Relaxed point defects in GaSe (C2/m)

Each is one defect in a periodic cell, named by the atoms that it adds and removes. Nearby atoms may have rearranged, and its site needn't be the most stable one. Unless it was free, the lattice is the bulk crystal's, which may come from another functional.

One Se vacancy (Ga24Se23, charge +1, atomic moments summing to 0.5 μB), relaxed in r2SCAN+rVV10:
47
Lattice="-8.2999 5.6349 -0.0079 -2.5027 3.7566 9.4903 8.2999 9.3916 0.0079" pbc="T T T"
Se 2.467 5.652 0.536
Se -5.784 7.51 0.479
Se 2.448 9.4 0.549
Se 2.514 13.121 0.497
Ga 0.91 3.759 0.811
Ga -7.344 5.622 0.779
Ga 0.858 7.522 0.82
Ga 0.868 11.282 0.823
Ga -4.868 7.47 2.735
Ga -4.958 11.31 2.825
Ga 3.409 13.195 2.761
Ga 3.305 9.407 2.86
Se -3.312 5.627 3.047
Se -3.393 9.42 3.024
Se -3.383 13.198 3.042
Se -0.039 3.679 3.113
Se -0.122 7.521 3.115
Se 4.906 11.271 3.068
Se -0.1 11.369 3.123
Ga 1.229 5.65 4.021
Ga -6.926 7.549 4.039
Ga 1.188 9.404 4.034
Ga 1.338 13.117 4.052
Ga -3.712 5.624 5.494
Ga -3.735 9.386 5.456
Ga 4.554 11.274 5.498
Ga -3.757 13.147 5.464
Se -2.415 3.737 6.43
Se 0.856 5.618 6.439
Se -7.438 7.48 6.407
Se -2.408 7.512 6.365
Se -2.433 11.266 6.361
Se 0.846 13.174 6.436
Se -2.442 15.019 6.377
Se 0.839 9.391 6.458
Ga 2.425 7.511 6.636
Ga -5.862 9.39 6.613
Ga 2.419 11.259 6.64
Ga -5.837 5.624 6.651
Ga -3.419 11.272 8.649
Ga -3.386 7.518 8.658
Ga 4.832 13.135 8.717
Ga -3.426 15.024 8.667
Se -4.995 9.38 8.92
Se -5.01 13.149 8.937
Se -4.992 5.653 8.969
Se 3.264 11.26 8.963

One interstitial Ga atom (Ga25Se24, charge +1), relaxed in r2SCAN+rVV10:
49
Lattice="-8.2999 5.6349 -0.0079 -2.5027 3.7566 9.4903 8.2999 9.3916 0.0079" pbc="T T T"
Se -5.784 7.544 0.509
Se 2.498 13.118 0.518
Se 2.476 5.647 0.557
Se 2.481 9.377 0.606
Ga 0.898 3.764 0.807
Ga -7.327 5.648 0.76
Ga 0.874 7.51 0.849
Ga 0.893 11.257 0.838
Ga 6.12 9.343 1.593
Ga -4.922 7.539 2.811
Ga 3.332 13.195 2.822
Ga -5.041 11.218 2.865
Se -3.369 5.644 2.971
Se -3.378 9.437 3.024
Ga 3.19 9.396 2.966
Se -0.115 3.734 3.093
Se -0.17 7.497 3.122
Se 4.841 11.25 3.102
Se -0.14 11.3 3.117
Se -3.509 13.142 3.137
Se 0.066 15.036 3.123
Ga 1.151 5.633 4.042
Ga -7.006 7.591 4.028
Ga 1.264 13.072 4.045
Ga 1.068 9.374 4.079
Ga -3.695 5.643 5.4
Ga -3.716 9.412 5.452
Ga 4.575 11.25 5.535
Ga -3.754 13.145 5.57
Se -2.365 3.744 6.288
Se -2.384 7.516 6.309
Se -7.397 7.5 6.429
Se -2.407 11.272 6.403
Se 0.895 13.143 6.449
Se -2.378 15.007 6.376
Ga -5.818 5.632 6.547
Se 0.86 5.608 6.469
Se 0.815 9.376 6.503
Ga -5.825 9.393 6.629
Ga 2.417 11.228 6.595
Ga 2.409 7.506 6.69
Ga -3.339 7.557 8.604
Ga 4.991 13.173 8.564
Ga -3.403 11.279 8.688
Ga -3.365 14.984 8.659
Se -4.923 5.675 8.83
Se -4.965 9.389 8.934
Se 3.379 11.276 8.866
Se -4.993 13.16 8.98

One interstitial Ga atom (Ga25Se24, charge -4, atomic moments summing to 0.6 μB), loosely relaxed in r2SCAN+rVV10:
49
Lattice="-8.2999 5.6349 -0.0079 -2.5027 3.7566 9.4903 8.2999 9.3916 0.0079" pbc="T T T"
Se -5.913 7.473 0.435
Se 2.526 5.71 0.54
Ga 0.788 3.787 0.561
Se 2.383 9.341 0.641
Se 2.276 13.235 0.584
Ga -7.752 5.706 0.736
Ga 0.843 7.471 0.863
Ga 0.856 11.276 0.894
Ga -1.486 1.985 1.011
Ga -5.003 7.497 2.691
Se -3.379 5.657 2.759
Ga -4.943 11.314 2.811
Ga 3.27 13.258 2.82
Se -3.403 9.414 2.906
Ga 3.31 9.381 2.91
Se -0.011 3.799 3.039
Se 4.802 11.301 3.141
Se -3.343 13.2 3.064
Se -0.108 7.503 3.164
Se -0.055 11.296 3.211
Se -0.145 15.045 3.252
Ga 1.263 5.62 4.025
Ga -7.04 7.517 4.007
Ga 1.207 9.376 4.08
Ga 1.252 13.239 4.152
Ga -3.503 5.586 5.336
Ga -3.59 9.333 5.369
Ga -3.647 13.172 5.501
Ga 4.698 11.403 5.597
Se -2.047 7.566 5.989
Se -1.959 3.701 6.089
Se -7.183 7.396 6.401
Se -7.267 11.218 6.441
Se -2.34 11.266 6.354
Se 1.019 9.414 6.5
Se 0.994 13.191 6.531
Se -2.371 15.031 6.467
Ga 2.532 7.495 6.648
Ga -5.699 9.272 6.571
Ga 2.575 11.386 6.779
Ga -5.228 5.572 7.161
Ga -3.409 7.177 8.181
Ga 4.78 13.399 8.245
Ga -3.372 11.171 8.641
Ga -3.413 15.008 8.746
Se -4.862 9.303 8.837
Se -4.943 13.077 8.947
Se 3.365 11.21 9.078
Se 2.17 15.049 9.435

Se in place of one Ga atom (Ga23Se25, charge +3), loosely relaxed in r2SCAN+rVV10:
48
Lattice="-8.2999 5.6349 -0.0079 -2.5027 3.7566 9.4903 8.2999 9.3916 0.0079" pbc="T T T"
Se 2.435 13.104 0.401
Se 2.518 5.637 0.51
Se -5.778 7.491 0.501
Se 2.506 9.386 0.51
Ga 0.937 3.763 0.785
Ga -7.356 5.643 0.764
Ga 0.92 7.506 0.801
Ga 0.869 11.208 0.799
Ga 3.282 13.062 2.662
Ga -4.98 7.557 2.822
Ga 3.31 9.373 2.815
Ga -4.968 11.27 2.8
Se -3.454 5.607 3.049
Se -0.126 15.019 3.04
Se -0.1 3.749 3.067
Se -0.109 7.506 3.088
Se -3.413 9.407 3.082
Se -0.137 11.247 3.096
Se 4.876 11.267 3.088
Se -3.43 13.16 3.096
Ga -7.123 7.497 3.934
Ga 1.15 13.133 3.925
Ga 1.189 5.635 3.969
Ga 1.172 9.373 3.99
Se -4.265 4.825 5.222
Ga -3.578 9.355 5.523
Ga 4.625 11.196 5.531
Ga -3.654 13.143 5.524
Se -2.447 3.872 6.42
Se 0.967 5.633 6.395
Se -2.4 7.474 6.361
Se -7.374 7.577 6.378
Se 0.903 9.36 6.414
Se -2.358 11.282 6.414
Se 0.878 13.09 6.395
Se -2.345 15.014 6.43
Ga 2.496 7.525 6.691
Ga -5.744 9.441 6.679
Ga 2.473 11.227 6.704
Ga 2.195 15.041 6.959
Ga -3.293 7.603 8.596
Ga -3.391 11.294 8.703
Ga -3.438 15.002 8.705
Ga 4.84 13.145 8.752
Se -4.94 5.701 8.998
Se -4.957 9.4 9.002
Se 3.284 11.273 9.009
Se -5.017 13.14 8.988

Se in place of one Ga atom (Ga23Se25, charge +2, atomic moments summing to 0.7 μB), loosely relaxed in r2SCAN+rVV10:
48
Lattice="-8.2999 5.6349 -0.0079 -2.5027 3.7566 9.4903 8.2999 9.3916 0.0079" pbc="T T T"
Se 2.418 13.113 0.407
Se 2.517 5.637 0.531
Se -5.786 7.501 0.527
Se 2.498 9.381 0.534
Ga 0.93 3.774 0.812
Ga -7.366 5.654 0.783
Ga 0.914 7.499 0.822
Ga 0.863 11.207 0.806
Ga 3.28 13.054 2.672
Ga 3.325 9.361 2.847
Ga -4.957 11.281 2.836
Ga -4.956 7.571 2.852
Se -3.437 5.605 3.029
Se -0.102 3.769 3.088
Se -0.111 7.505 3.1
Se -3.377 9.413 3.061
Se -0.125 11.24 3.098
Se 4.896 11.268 3.062
Se -3.383 13.157 3.06
Se -0.106 15.037 3.055
Ga -7.099 7.524 3.947
Ga 1.168 13.131 3.924
Ga 1.219 5.645 4.003
Ga 1.198 9.362 4.01
Se -4.255 4.814 5.201
Ga -3.617 9.374 5.503
Ga 4.619 11.18 5.506
Ga -3.692 13.127 5.485
Se -2.444 3.856 6.419
Se 0.901 5.628 6.431
Se -2.439 7.487 6.364
Se -7.389 7.569 6.392
Se 0.88 9.366 6.436
Se -2.363 11.284 6.403
Se 0.878 13.094 6.398
Se -2.355 14.99 6.412
Ga 2.473 7.506 6.651
Ga -5.769 9.457 6.654
Ga 2.474 11.217 6.678
Ga -6.093 5.647 6.933
Ga -3.298 7.604 8.606
Ga -3.379 11.304 8.689
Ga 4.847 13.135 8.744
Ga -3.428 14.989 8.683
Se -4.939 5.691 8.989
Se -4.953 9.41 8.984
Se 3.292 11.263 8.989
Se -5.017 13.141 8.958
